Relaxed structures from a DFT study of an O vacancy in amorphous In-Ga-Zn oxide (In:Ga:Zn = 3:1:1)

They can include metastable forms and reference structures, such as a clean host or a free molecule. Learned potentials proposed many of the starting structures, and made any amorphous part.

A periodic cell (Ga14In42O97Zn14, charge +2), relaxed in r2SCAN:
167
Lattice="12.9995 0 0 0 12.9995 0 0 0 12.9995" pbc="T T T"
O 2.417 2.466 0.139
O 5.405 8.382 0.099
O 12.509 2.342 0.19
O 5.009 5.588 0.215
In 0.78 4.06 0.384
In 1.694 11.374 0.422
In 9.123 4.547 0.565
O 8.882 12.355 0.64
O 9.727 2.548 0.71
O 8.555 9.288 0.716
In 12.746 8.926 0.84
Zn 3.662 1.229 0.994
O 3.58 10.437 1.095
O 11.323 10.774 1.087
In 5.547 3.886 1.197
Ga 5.218 11.343 1.153
O 2.407 4.89 1.342
O 0.226 6.972 1.407
Zn 6.751 8.818 1.415
O 10.892 7.989 1.514
O 0.961 0.039 1.728
Zn 4.838 6.708 1.833
O 4.777 12.943 1.821
In 11.422 2.33 1.922
O 7.458 4.224 1.937
O 3.095 7.769 1.869
O 12.341 4.471 2.015
O 0.869 10.247 2.037
Ga 1.809 6.441 2.099
Ga 11.552 6.279 2.186
Ga 8.981 0.001 2.328
O 4.433 2.527 2.329
O 9.758 5.605 2.252
O 6.454 10.541 2.254
In 9.935 9.728 2.38
O 10.783 0.431 2.613
In 12.333 11.884 2.619
O 6.435 7.49 2.793
O 7.647 1.132 2.911
In 2.749 9.666 3.012
O 4.75 5.169 3.091
In 3.015 3.91 3.202
In 8.255 6.556 3.272
In 5.5 0.986 3.512
O 9.003 11.435 3.486
O 1.376 2.616 3.6
In 7.914 3.14 3.595
In 1.75 0.509 3.702
O 1.545 5.617 3.756
O 9.095 8.394 3.758
O 11.126 2.969 3.873
O 11.594 10.232 3.949
O 11.734 6.667 4.025
In 12.936 4.073 4.097
O 2.334 11.455 4.137
In 7.108 10.908 4.229
Zn 5.898 8.287 4.52
O 1.52 8.715 4.468
O 4.326 9.515 4.481
O 3.625 0.86 4.621
O 12.986 12.694 4.559
O 6.115 2.756 4.748
O 7.543 5.178 4.66
O 5.8 12.335 4.796
Zn 10.399 11.4 5.017
In 5.388 4.998 5.117
In 0.534 6.945 5.056
In 10.717 8.22 5.132
Ga 10.519 1.915 5.232
O 8.79 2.476 5.353
O 3.445 4.03 5.372
In 0.643 10.468 5.353
In 3.923 11.646 5.528
O 6.956 9.445 5.661
O 5.122 7.043 5.804
O 10.332 0.143 5.899
In 3.341 8.4 6.032
O 0.13 4.863 6.068
Zn 8.643 5.117 6.237
O 9.95 9.938 6.226
In 3.34 2.122 6.26
Ga 7.022 2.229 6.303
O 9.321 7.085 6.336
O 11.899 2.27 6.423
O 12.396 8.163 6.477
In 12.751 0.317 6.64
O 1.99 6.926 6.561
O 2.427 10.222 6.619
O 1.871 0.659 6.729
Zn 8.378 8.851 6.735
O 12.469 11.245 6.906
O 7.404 0.617 7.129
In 2.631 5.032 7.131
O 7.441 3.795 7.246
Ga 11.978 3.974 7.208
O 5.208 2.057 7.304
O 10.205 4.545 7.287
Ga 9.182 0.247 7.359
O 4.739 5.133 7.553
O 4.432 11.752 7.566
O 2.361 3.13 8.018
In 5.602 6.999 8.038
In 10.91 10.401 8.068
In 0.347 7.343 8.166
O 3.992 8.326 8.227
In 5.591 0.246 8.341
In 9.844 6.717 8.338
Zn 5.663 3.704 8.363
O 7.56 6.649 8.471
O 9.387 11.816 8.472
O 9.674 1.512 8.646
In 3.056 10.378 8.606
O 9.428 8.87 8.677
O 12.766 0.642 8.781
In 1.975 1.065 8.787
In 8.928 3.423 8.771
O 1.772 5.921 8.921
O 12.448 3.78 8.975
O 11.708 6.724 9.291
O 1.364 8.832 9.302
O 1.963 11.997 9.447
Zn 11.574 1.932 9.484
Zn 2.815 7.486 9.632
O 4.042 0.936 9.806
O 6.913 3.527 9.806
O 9.443 5.199 9.784
In 1.418 4.093 9.902
O 11.867 10.617 9.937
Zn 0.095 12.072 9.905
O 6.686 12.388 9.894
O 6.647 9.407 10.083
Ga 8.469 9.228 10.181
In 8.75 12.785 10.235
O 5.574 6.463 10.419
In 7.546 5.71 10.462
O 1.553 2.029 10.62
O 4.096 10.57 10.555
O 3.48 4.303 10.693
In 11.413 4.995 10.706
Ga 5.875 10.954 10.7
O 10.627 2.974 10.812
Zn 0.164 9.244 10.754
Zn 3.337 12.333 10.812
O 10.559 0.163 11.321
In 3.638 2.36 11.349
O 8.337 7.684 11.286
O 8.967 10.728 11.271
O 8.215 1.479 11.421
Zn 6.146 8.062 11.415
Ga 6.983 2.803 11.519
O 0.334 4.834 11.536
O 3.117 7.165 11.476
Ga 4.242 5.711 11.57
O 11.609 8.994 11.994
In 11.131 11.241 12.002
O 0.155 12.133 11.993
Ga 9.972 1.781 12.051
O 7.609 4.447 12.167
O 1.384 9.465 12.401
In 0.923 1.048 12.502
O 5.434 2.522 12.472
O 10.481 5.774 12.489
O 6.247 11.176 12.549
O 2.866 12.912 12.546
In 9.977 7.792 12.614
In 3.325 8.68 12.842
Ga 8.054 10.942 12.964

A periodic cell (Ga14In42O97Zn14, charge +2), relaxed in HSE06:
167
Lattice="12.9995 0 0 0 12.9995 0 0 0 12.9995" pbc="T T T"
O 2.446 2.456 0.103
O 5.387 8.36 0.129
O 4.982 5.558 0.22
O 12.573 2.317 0.251
In 0.767 4.056 0.38
In 1.687 11.367 0.442
In 9.124 4.544 0.559
O 8.842 12.353 0.648
O 9.758 2.562 0.685
O 8.556 9.288 0.737
In 12.743 8.925 0.844
Zn 3.68 1.223 0.969
O 3.566 10.422 1.122
O 11.325 10.778 1.085
In 5.55 3.863 1.172
Ga 5.205 11.327 1.157
O 2.373 4.865 1.36
O 0.222 6.977 1.409
Zn 6.749 8.812 1.43
O 10.895 7.992 1.504
O 0.973 0.012 1.762
Zn 4.847 6.701 1.823
O 4.793 12.942 1.803
In 11.414 2.307 1.917
O 7.458 4.157 1.902
O 3.078 7.751 1.89
O 12.333 4.479 2.02
O 0.865 10.231 2.041
Ga 1.791 6.424 2.107
O 9.739 5.627 2.229
Ga 11.548 6.285 2.196
O 4.441 2.525 2.317
O 6.422 10.522 2.269
Ga 8.974 12.982 2.331
In 9.952 9.725 2.386
O 10.778 0.413 2.594
In 12.332 11.881 2.625
O 6.448 7.477 2.809
O 7.642 1.109 2.925
In 2.721 9.647 3.038
O 4.745 5.16 3.077
In 3.03 3.904 3.204
In 8.276 6.58 3.281
In 5.489 0.974 3.501
O 8.991 11.422 3.482
O 1.419 2.613 3.633
In 7.889 3.116 3.575
In 1.755 0.5 3.715
O 1.541 5.615 3.762
O 9.13 8.391 3.766
O 11.18 2.918 3.866
O 11.579 10.258 3.933
O 11.736 6.708 4.017
In 12.959 4.052 4.072
In 7.104 10.913 4.213
O 2.346 11.446 4.155
Zn 5.88 8.277 4.539
O 1.484 8.727 4.503
O 4.29 9.477 4.504
O 3.624 0.86 4.622
O 7.547 5.178 4.624
O 0.004 12.687 4.572
O 6.113 2.745 4.731
O 5.786 12.319 4.771
Zn 10.388 11.398 5.022
In 5.404 5.013 5.069
In 0.527 6.927 5.069
Ga 10.514 1.912 5.229
In 10.726 8.215 5.155
O 8.793 2.501 5.324
O 3.49 4.048 5.389
In 0.664 10.494 5.371
In 3.938 11.629 5.522
O 6.971 9.452 5.63
O 5.132 7.012 5.824
O 10.3 0.149 5.892
O 0.079 4.853 6.018
In 3.325 8.387 6.061
In 3.341 2.135 6.248
Zn 8.653 5.115 6.199
O 9.975 9.934 6.244
Ga 7.016 2.235 6.286
O 9.314 7.089 6.346
O 11.873 2.253 6.441
O 12.382 8.1 6.5
In 12.762 0.324 6.642
O 1.997 6.9 6.553
O 2.44 10.221 6.633
O 1.866 0.697 6.733
Zn 8.385 8.865 6.724
O 12.463 11.254 6.902
O 7.405 0.64 7.131
O 7.422 3.81 7.211
Ga 11.963 3.975 7.183
In 2.678 5.045 7.163
O 5.202 2.053 7.295
O 10.193 4.548 7.267
Ga 9.182 0.277 7.37
O 4.444 11.77 7.545
O 4.721 5.163 7.654
O 2.366 3.146 8.01
In 5.603 7.001 8.061
In 10.903 10.427 8.084
In 0.327 7.327 8.187
O 3.999 8.332 8.227
In 5.591 0.253 8.336
In 9.831 6.728 8.341
Zn 5.66 3.697 8.352
O 7.557 6.692 8.502
O 9.4 11.853 8.485
O 9.676 1.56 8.629
In 3.079 10.407 8.597
In 8.902 3.445 8.719
O 9.436 8.886 8.692
O 12.772 0.649 8.772
In 1.973 1.082 8.78
O 12.448 3.799 8.946
O 1.755 5.926 8.923
O 11.683 6.713 9.295
O 1.341 8.82 9.298
Zn 11.577 1.962 9.442
O 1.968 12.014 9.428
Zn 2.798 7.502 9.635
O 4.042 0.958 9.8
O 6.929 3.537 9.786
O 9.436 5.182 9.759
In 1.401 4.101 9.896
O 11.873 10.629 9.941
Zn 0.102 12.087 9.904
O 6.688 12.394 9.885
O 6.65 9.408 10.114
Ga 8.468 9.218 10.192
In 8.743 12.768 10.257
In 7.564 5.722 10.467
O 5.597 6.457 10.45
O 4.112 10.616 10.509
O 1.555 2.037 10.606
O 3.451 4.325 10.701
In 11.399 4.992 10.701
Ga 5.886 10.963 10.702
O 10.69 2.966 10.836
Zn 0.169 9.251 10.763
Zn 3.328 12.358 10.804
O 10.534 0.142 11.34
In 3.643 2.39 11.322
O 8.354 7.687 11.301
O 8.963 10.721 11.278
O 8.224 1.49 11.397
Zn 6.137 8.064 11.438
Ga 6.997 2.816 11.495
O 0.316 4.812 11.533
O 3.15 7.195 11.476
Ga 4.244 5.719 11.567
Ga 9.973 1.783 12.03
O 11.609 9.002 12.004
In 11.145 11.241 12.007
O 0.159 12.144 12.001
O 7.626 4.45 12.152
O 5.442 2.536 12.432
O 1.387 9.463 12.421
In 0.952 1.046 12.486
O 10.455 5.776 12.465
In 9.99 7.791 12.615
O 6.242 11.152 12.556
O 2.851 12.881 12.553
In 3.306 8.658 12.891
Ga 8.053 10.927 12.969

A periodic cell (Ga14In42O97Zn14, charge +2), relaxed in r2SCAN:
167
Lattice="12.9995 0 0 0 12.9995 0 0 0 12.9995" pbc="T T T"
O 5.035 5.545 0.048
O 12.445 2.332 0.105
Ga 8.042 11.026 0.138
O 2.387 2.442 0.162
In 0.783 4.037 0.351
In 1.702 11.34 0.382
O 8.079 6.653 0.484
In 9.084 4.528 0.623
O 9.734 2.528 0.721
O 8.704 9.391 0.74
O 8.838 12.52 0.673
In 12.742 8.887 0.849
Zn 3.808 1.23 0.936
O 3.602 10.443 1.026
In 5.605 3.9 1.149
Zn 6.924 8.574 1.111
O 11.322 10.742 1.111
Ga 5.246 11.323 1.11
O 2.423 4.881 1.286
O 0.241 6.931 1.423
Zn 4.89 6.755 1.643
O 10.933 7.896 1.612
O 0.961 0.053 1.687
O 3.116 7.766 1.77
O 4.866 12.925 1.834
In 11.436 2.381 1.926
O 7.455 4.215 2.038
O 12.447 4.392 2.003
O 0.904 10.228 1.992
O 6.586 10.461 2.027
Ga 1.853 6.432 2.063
Ga 11.581 6.182 2.233
O 4.499 2.536 2.331
Ga 9.071 0.02 2.392
O 9.898 5.318 2.405
In 10.023 9.62 2.533
O 10.863 0.464 2.584
In 12.334 11.914 2.582
O 6.392 7.521 2.718
O 4.753 5.191 2.892
In 8.2 6.442 2.885
In 2.806 9.68 2.94
O 7.807 1.185 3.091
In 3.041 3.922 3.144
In 5.601 1.034 3.502
O 9.06 11.397 3.486
In 1.819 0.531 3.614
O 1.472 2.651 3.745
In 8.072 3.202 3.702
O 1.656 5.667 3.746
O 9.19 8.112 3.797
O 11.263 2.933 3.928
O 11.675 10.352 3.924
In 7.088 10.874 4.026
O 2.428 11.493 4.019
In 12.973 4.17 4.105
O 11.849 6.374 4.097
O 1.546 8.778 4.414
O 4.358 9.509 4.404
Zn 5.925 8.24 4.466
O 0.104 12.702 4.546
O 3.686 0.881 4.59
O 7.582 5.276 4.623
O 5.854 12.327 4.686
O 6.211 2.83 4.774
In 5.477 5.055 4.845
In 0.601 7.026 5.025
Zn 10.406 11.3 5.101
In 0.653 10.541 5.202
Ga 10.601 2.028 5.348
O 3.591 4.111 5.362
In 10.526 7.719 5.364
O 6.952 9.49 5.503
In 3.982 11.726 5.46
O 8.976 2.887 5.577
O 5.061 6.97 5.734
O 10.276 0.224 5.84
In 3.344 8.493 5.967
O 0.418 4.833 6.087
In 3.287 2.173 6.156
O 9.912 9.723 6.199
Zn 8.595 4.941 6.281
O 12.33 8.04 6.439
O 12.079 2.215 6.477
Ga 6.888 2.426 6.452
O 2.467 10.356 6.539
In 12.811 0.235 6.614
O 2.014 7.057 6.558
O 9.873 6.25 6.708
O 1.927 0.655 6.753
O 12.377 11.207 6.771
Zn 8.175 9.058 6.872
In 2.657 5.161 7.015
O 7.351 0.778 7.11
Ga 9.125 0.357 7.301
O 5.077 2.209 7.316
Ga 0.064 3.526 7.299
O 7.397 3.906 7.491
O 4.516 11.911 7.509
O 1.939 3.193 7.782
O 7.556 7.47 7.824
O 4.543 5.271 7.942
In 5.61 7.034 7.904
In 10.905 10.413 8.029
In 0.069 7.188 8.18
O 4.01 8.443 8.156
In 5.596 0.436 8.412
O 9.397 11.896 8.369
In 3.224 10.508 8.488
O 9.661 1.629 8.553
Zn 5.482 3.799 8.579
In 9.47 6.891 8.691
O 9.471 9.063 8.736
O 12.767 0.612 8.769
In 1.963 1.008 8.804
O 1.646 5.889 8.841
O 12.442 3.741 8.996
In 8.563 3.218 9.294
O 1.108 8.683 9.253
Zn 11.493 1.932 9.38
O 11.468 6.634 9.386
Zn 2.674 7.536 9.397
O 1.96 11.935 9.435
O 3.963 0.932 9.802
O 6.508 2.745 9.79
O 8.953 5.173 9.825
O 11.813 10.631 9.947
Zn 0.085 12.036 9.927
O 6.737 12.466 9.858
In 1.394 4.152 9.971
O 6.698 9.481 10.126
In 8.834 12.738 10.215
O 5.891 6.334 10.331
Ga 8.522 9.369 10.261
O 4.185 10.603 10.473
O 1.542 2.068 10.591
O 3.501 4.281 10.619
O 10.488 2.997 10.736
In 11.329 4.966 10.694
Zn 0.028 9.135 10.737
Ga 5.951 11.058 10.704
Zn 3.311 12.284 10.825
O 8.798 7.693 10.946
Zn 5.591 8.189 11.004
O 3.541 7.359 11.12
O 10.649 0.181 11.304
O 8.309 1.45 11.341
O 8.962 10.842 11.349
In 3.572 2.341 11.357
Ga 4.387 5.699 11.352
In 7.656 5.958 11.407
O 0.293 4.888 11.55
Ga 6.818 2.449 11.591
In 11.126 11.206 12.039
O 0.178 12.105 11.995
Ga 10.042 1.767 12.083
O 11.58 8.955 12.051
O 7.479 4.051 12.25
O 10.445 5.652 12.448
O 1.392 9.398 12.356
In 0.903 1.023 12.546
O 6.281 11.302 12.521
O 2.877 12.918 12.536
O 5.294 2.286 12.597
In 9.908 7.704 12.759
In 3.308 8.665 12.782
O 5.396 8.393 12.913

A periodic cell (Ga14In42O97Zn14, charge +2), relaxed in HSE06:
167
Lattice="12.9995 0 0 0 12.9995 0 0 0 12.9995" pbc="T T T"
O 12.501 2.319 0.141
O 2.416 2.432 0.135
O 4.99 5.515 0.074
Ga 8.017 11.004 0.173
In 0.781 4.028 0.35
In 1.692 11.325 0.397
O 8.074 6.649 0.498
In 9.08 4.531 0.642
O 9.771 2.55 0.678
O 8.776 12.517 0.682
O 8.7 9.382 0.767
Zn 3.844 1.228 0.903
In 12.733 8.882 0.852
O 3.584 10.42 1.049
In 5.631 3.889 1.135
Zn 6.924 8.544 1.122
O 11.317 10.748 1.116
Ga 5.226 11.301 1.117
O 2.397 4.86 1.3
O 0.235 6.938 1.428
O 10.934 7.897 1.609
O 0.963 0.033 1.707
Zn 4.884 6.742 1.653
O 3.097 7.749 1.784
O 4.865 12.912 1.824
In 11.435 2.374 1.911
O 7.464 4.172 2.035
O 12.446 4.401 2
O 0.889 10.214 1.993
O 6.577 10.453 2.025
Ga 1.836 6.416 2.065
O 4.529 2.531 2.312
Ga 11.586 6.19 2.256
Ga 9.064 0.01 2.388
O 9.898 5.332 2.402
O 10.853 0.457 2.548
In 10.035 9.615 2.542
In 12.322 11.92 2.582
O 6.401 7.499 2.731
O 4.757 5.175 2.897
In 8.216 6.448 2.909
In 2.769 9.664 2.955
O 7.794 1.165 3.088
In 3.072 3.911 3.129
In 5.592 1.016 3.485
O 9.058 11.39 3.479
In 1.82 0.516 3.617
O 1.533 2.639 3.747
In 8.034 3.17 3.705
O 1.655 5.66 3.745
O 9.223 8.108 3.807
O 11.379 2.863 3.915
O 11.668 10.377 3.923
In 7.096 10.887 4.005
O 2.427 11.485 4.021
In 0.027 4.144 4.076
O 11.849 6.408 4.102
O 1.508 8.788 4.442
O 4.319 9.488 4.41
Zn 5.901 8.25 4.458
O 3.682 0.87 4.591
O 7.562 5.263 4.602
O 0.118 12.695 4.559
O 5.841 12.311 4.657
O 6.203 2.797 4.775
In 5.477 5.074 4.835
In 0.602 7.003 5.041
Zn 10.401 11.307 5.113
In 0.645 10.557 5.207
Ga 10.642 2.033 5.342
O 3.622 4.113 5.371
In 10.54 7.718 5.381
In 3.983 11.722 5.44
O 9.049 2.942 5.507
O 6.961 9.499 5.458
O 5.069 6.972 5.735
O 10.253 0.242 5.833
O 0.413 4.819 6.048
In 3.315 8.507 5.976
In 3.282 2.176 6.138
Zn 8.629 4.893 6.226
O 9.917 9.732 6.231
O 12.114 2.196 6.48
Ga 6.811 2.413 6.468
O 2.045 7.03 6.528
O 12.33 7.977 6.465
O 2.47 10.376 6.543
In 12.839 0.229 6.627
O 9.796 6.291 6.703
O 1.937 0.672 6.77
Zn 8.166 9.069 6.845
O 12.363 11.215 6.777
In 2.688 5.163 7.021
O 7.35 0.798 7.14
Ga 9.137 0.412 7.313
O 5.052 2.201 7.331
Ga 0.1 3.525 7.272
O 7.382 3.896 7.443
O 4.538 11.921 7.477
O 1.968 3.208 7.745
In 5.598 7.076 7.87
O 7.523 7.561 7.888
O 4.552 5.316 7.967
O 3.994 8.465 8.148
In 10.888 10.451 8.057
In 0.037 7.152 8.212
In 5.591 0.426 8.42
O 9.716 1.771 8.423
O 9.426 11.976 8.411
In 3.26 10.549 8.467
Zn 5.493 3.831 8.564
In 9.444 6.901 8.687
O 12.782 0.619 8.769
In 1.969 1.017 8.809
O 1.641 5.883 8.825
O 9.505 9.071 8.779
O 12.484 3.758 8.966
In 8.552 3.235 9.238
Zn 11.506 1.979 9.304
O 1.057 8.629 9.275
O 11.429 6.588 9.377
Zn 2.661 7.547 9.405
O 1.966 11.945 9.418
O 3.968 0.94 9.803
O 6.521 2.789 9.78
O 8.912 5.174 9.791
Zn 0.091 12.055 9.94
O 6.729 12.458 9.866
In 1.391 4.164 9.972
O 11.817 10.65 9.963
O 6.697 9.475 10.167
Ga 8.518 9.352 10.278
In 8.807 12.692 10.276
O 5.903 6.326 10.394
O 4.19 10.637 10.436
O 1.561 2.083 10.577
O 3.487 4.3 10.626
O 10.518 3 10.709
In 11.325 4.96 10.702
Ga 5.948 11.05 10.717
Zn 0.013 9.139 10.754
Zn 3.298 12.296 10.823
O 8.794 7.687 10.969
Zn 5.604 8.171 11.044
O 3.534 7.362 11.134
O 10.613 0.158 11.334
O 8.319 1.476 11.28
In 3.58 2.367 11.337
Ga 4.386 5.705 11.37
In 7.688 5.939 11.408
O 8.951 10.82 11.377
Ga 6.83 2.471 11.57
O 0.28 4.868 11.552
Ga 10.041 1.783 12.04
O 0.18 12.115 12.011
O 11.568 8.959 12.07
In 11.13 11.204 12.052
O 7.475 4.054 12.272
O 10.383 5.649 12.411
O 1.392 9.393 12.376
O 6.262 11.278 12.532
O 2.866 12.882 12.549
In 0.937 1.013 12.56
O 5.304 2.289 12.563
In 9.897 7.699 12.776
In 3.289 8.64 12.811
O 5.369 8.379 12.947

A periodic cell (Ga14In42O97Zn14), relaxed in r2SCAN:
167
Lattice="12.9995 0 0 0 12.9995 0 0 0 12.9995" pbc="T T T"
Ga 8.068 11.038 0.033
O 12.513 2.329 0.164
O 2.437 2.424 0.151
O 4.979 5.555 0.177
In 0.845 4.011 0.395
In 1.713 11.317 0.394
O 8.123 6.665 0.478
In 9.114 4.565 0.621
O 8.96 12.447 0.645
O 9.761 2.559 0.729
O 8.691 9.407 0.666
Zn 3.826 1.197 0.902
In 12.756 8.882 0.855
In 5.654 3.848 1.098
Zn 6.923 8.543 1.069
O 3.599 10.41 1.08
O 11.35 10.761 1.09
Ga 5.261 11.272 1.125
O 2.435 4.87 1.389
O 0.247 6.929 1.459
O 10.942 7.922 1.588
O 0.969 0.021 1.695
Zn 4.837 6.643 1.83
O 4.847 12.882 1.822
In 11.449 2.396 1.937
O 3.108 7.726 1.86
O 7.465 4.265 2.014
O 0.896 10.213 2.015
O 12.463 4.413 2.064
O 6.576 10.409 2.057
Ga 1.819 6.402 2.167
Ga 9.045 0.033 2.349
O 4.528 2.502 2.281
Ga 11.581 6.204 2.262
O 9.901 5.354 2.415
In 9.982 9.674 2.426
O 10.835 0.479 2.615
In 12.327 11.921 2.592
O 6.373 7.519 2.685
In 8.179 6.448 2.906
O 7.736 1.183 2.961
In 2.755 9.656 2.985
O 4.799 5.115 3.051
In 3.102 3.864 3.191
O 9.038 11.422 3.446
In 5.572 0.992 3.493
O 1.463 2.611 3.64
In 1.805 0.514 3.655
In 7.97 3.197 3.659
O 9.096 8.231 3.694
O 1.568 5.63 3.838
O 11.241 2.926 3.935
O 11.654 10.333 3.921
In 7.111 10.815 4.048
O 11.73 6.602 4.1
O 2.367 11.481 4.055
In 0.016 4.056 4.173
Zn 5.858 8.263 4.402
O 4.313 9.557 4.432
O 1.492 8.732 4.479
O 3.678 0.863 4.617
O 7.593 5.245 4.634
O 0.045 12.738 4.557
O 5.856 12.279 4.665
O 6.151 2.786 4.751
Zn 10.38 11.347 5.029
In 5.444 5.018 5.072
In 0.495 6.97 5.11
In 10.515 7.975 5.243
In 0.642 10.566 5.25
Ga 10.521 1.931 5.27
O 8.844 2.635 5.45
O 3.491 4.048 5.378
In 3.987 11.667 5.448
O 6.943 9.414 5.523
O 4.939 7.034 5.6
O 10.279 0.144 5.849
In 3.276 8.442 5.982
O 0.088 4.84 6.147
Zn 8.695 5.042 6.247
O 9.878 9.836 6.154
In 3.339 2.14 6.252
Ga 6.977 2.339 6.369
O 11.848 2.245 6.527
O 2.428 10.326 6.543
In 12.745 0.317 6.639
O 1.946 6.956 6.604
O 9.164 6.995 6.597
O 12.229 8.022 6.566
O 1.848 0.707 6.727
Zn 8.205 8.841 6.815
O 12.413 11.24 6.831
O 7.373 0.672 7.057
In 2.727 5.086 7.143
Ga 9.131 0.261 7.313
O 5.184 2.161 7.294
O 7.405 3.901 7.32
Ga 11.928 3.96 7.294
O 10.177 4.532 7.49
O 4.475 11.895 7.492
O 4.798 5.277 7.592
In 5.832 7.218 7.721
O 2.376 3.161 8.028
In 10.886 10.352 7.986
O 3.984 8.45 8.126
In 0.262 7.242 8.204
In 5.61 0.395 8.371
O 9.392 11.808 8.393
Zn 5.64 3.844 8.474
In 3.182 10.477 8.493
In 9.773 6.756 8.599
O 9.346 8.922 8.609
O 9.596 1.49 8.658
O 12.75 0.601 8.792
In 1.952 1.058 8.783
In 8.784 3.416 8.945
O 1.772 5.904 8.931
O 12.445 3.707 9.053
O 1.242 8.75 9.3
O 11.666 6.599 9.408
Zn 2.807 7.544 9.447
O 1.965 11.963 9.408
Zn 11.482 1.854 9.488
O 6.741 2.857 9.693
O 3.998 0.919 9.793
O 8.95 5.292 9.833
O 6.739 12.452 9.832
In 1.434 4.068 9.88
O 11.811 10.577 9.901
Zn 0.093 11.987 9.867
O 6.71 9.488 10.109
Ga 8.533 9.362 10.203
In 8.827 12.811 10.176
O 5.886 6.282 10.447
O 4.188 10.612 10.461
O 1.546 2.008 10.628
O 10.434 2.998 10.748
O 3.528 4.295 10.658
Ga 5.95 11.056 10.699
In 11.441 4.901 10.75
Zn 0.093 9.153 10.756
Zn 3.319 12.302 10.796
Zn 5.596 8.164 10.945
O 8.847 7.745 10.967
O 3.541 7.332 11.202
O 10.679 0.223 11.277
In 3.608 2.346 11.322
O 8.992 10.858 11.274
In 7.697 5.99 11.396
O 8.233 1.298 11.546
Ga 6.904 2.523 11.48
Ga 4.399 5.68 11.451
O 0.4 4.8 11.552
O 11.627 8.972 12.043
In 11.135 11.231 12.009
O 0.191 12.073 11.972
Ga 9.963 1.76 12.091
O 7.497 4.086 12.28
O 1.43 9.368 12.399
In 0.93 1.002 12.53
O 5.359 2.322 12.505
O 10.521 5.657 12.455
O 6.291 11.331 12.519
O 2.882 12.874 12.536
In 9.944 7.715 12.741
O 5.433 8.496 12.839
In 3.351 8.622 12.857
